Relaxed structures: I4/mmm TiAl3(001) on P4/mmm CoPt(001)

1 cell of TiAl3(001) on 2 of CoPt(001), with [010] along [110]; the film is strained by −1.0% and −1.0% in the plane and +0.4% along its normal. The learned potential PET-MAD placed the film on the substrate, for up to three pairs of terminations. DFT then relaxed up to 6 Å on each side of the interface, with the rest of the substrate held and the rest of the film rigid, and the same atoms of each slab alone.

The interface (9 Al, 8 Co, 8 Pt and 3 Ti atoms), relaxed in r2SCAN+rVV10:
28
Lattice="2.6719 2.6719 0 -2.6719 2.6719 0 0 0 38.4" pbc="T T F"
Pt -1.336 1.336 6.599
Pt 1.336 1.336 6.599
Co 0 0 8.454
Co 0 2.672 8.454
Pt -1.336 1.336 10.31
Pt 1.336 1.336 10.31
Co 0 0 12.165
Co 0 2.672 12.165
Pt -1.336 1.336 14.021
Pt 1.336 1.336 14.021
Co -2.671 2.671 15.851
Co 0.001 2.671 15.86
Pt -1.334 1.335 17.716
Pt -1.334 4.007 17.716
Co -2.67 2.671 19.475
Co 0.002 2.671 19.547
Al -1.333 1.335 21.127
Al -1.334 4.007 21.127
Ti 0.003 2.671 23.207
Al -2.669 2.671 23.265
Al -1.333 1.334 25.357
Al -1.333 4.006 25.357
Ti -2.668 2.67 27.497
Al 0.002 2.67 27.558
Al -1.334 1.335 29.701
Al -1.334 4.007 29.702
Ti 0 2.668 31.762
Al -0.001 5.34 31.859

The strained slab of I4/mmm TiAl3(001) alone (9 Al and 3 Ti atoms), relaxed in r2SCAN+rVV10:
12
Lattice="2.6719 2.6719 0 -2.6719 2.6719 0 0 0 24" pbc="T T F"
Al -1.331 4.003 6.681
Al 1.34 4.003 6.682
Ti 0.004 2.667 8.692
Al -2.668 2.667 8.783
Al -1.332 1.332 10.856
Al -1.331 4.004 10.856
Ti -2.667 2.669 12.976
Al 0.003 2.669 13.037
Al -1.333 1.333 15.18
Al -1.333 4.006 15.181
Ti 0.001 2.667 17.241
Al 0 5.339 17.338

The interface (9 Al, 8 Co, 8 Pt and 3 Ti atoms), relaxed in r2SCAN+rVV10:
28
Lattice="2.6719 2.6719 0 -2.6719 2.6719 0 0 0 38.4" pbc="T T F"
Pt -1.336 1.336 6.557
Pt 1.336 1.336 6.557
Co 0 0 8.412
Co 0 2.672 8.412
Pt -1.336 1.336 10.268
Pt 1.336 1.336 10.268
Co 0 0 12.124
Co 0 2.672 12.124
Pt -1.336 1.336 13.979
Pt 1.336 1.336 13.979
Co -0.001 2.672 15.812
Co 2.671 2.672 15.812
Pt 1.334 1.336 17.644
Pt 1.334 4.008 17.681
Co -0.003 2.672 19.477
Co 2.669 2.672 19.465
Al 1.333 4.008 21.207
Ti 1.333 1.336 21.275
Al -0.002 2.672 23.413
Al 2.67 2.671 23.411
Al -1.336 4.007 25.555
Ti 1.336 4.007 25.565
Al -2.671 2.671 27.706
Al 0.001 2.671 27.704
Al 1.334 4.008 29.804
Ti 1.335 1.335 29.858
Al -0.002 2.675 31.916
Al 2.67 2.673 31.913

The strained slab of I4/mmm TiAl3(001) alone (9 Al and 3 Ti atoms), relaxed in r2SCAN+rVV10:
12
Lattice="2.6719 2.6719 0 -2.6719 2.6719 0 0 0 24" pbc="T T F"
Al -1.336 1.337 6.629
Ti 1.336 1.337 6.743
Al 0 0.001 8.819
Al 0 2.673 8.819
Ti -1.335 1.337 11
Al 1.337 1.337 10.962
Al -2.67 2.673 13.127
Al 0.002 2.673 13.126
Al -1.337 1.338 15.226
Ti 1.336 1.337 15.279
Al -0.001 0.003 17.334
Al -0.001 2.677 17.338

The interface (9 Al, 8 Co, 8 Pt and 3 Ti atoms), relaxed in r2SCAN+rVV10:
28
Lattice="2.6719 2.6719 0 -2.6719 2.6719 0 0 0 40.32" pbc="T T F"
Co 0 0 7.457
Co 0 2.672 7.457
Pt -1.336 1.336 9.313
Pt 1.336 1.336 9.313
Co 0 0 11.169
Co 0 2.672 11.169
Pt -1.336 1.336 13.024
Pt 1.336 1.336 13.024
Co 0 0 14.88
Co 0 2.672 14.88
Pt -1.336 1.336 16.717
Pt 1.336 1.336 16.699
Co 0 0 18.561
Co 0 2.672 18.561
Pt -1.337 1.336 20.423
Pt 1.335 1.336 20.475
Al -0.001 0 22.225
Al -0.001 2.672 22.225
Al -1.336 1.336 24.327
Ti 1.336 1.336 24.282
Al 0 0 26.427
Al 0 2.672 26.427
Ti -1.335 1.336 28.56
Al 1.334 1.337 28.621
Al -0.001 0.001 30.764
Al -0.001 2.674 30.765
Ti 1.333 1.335 32.826
Al 1.331 4.007 32.922
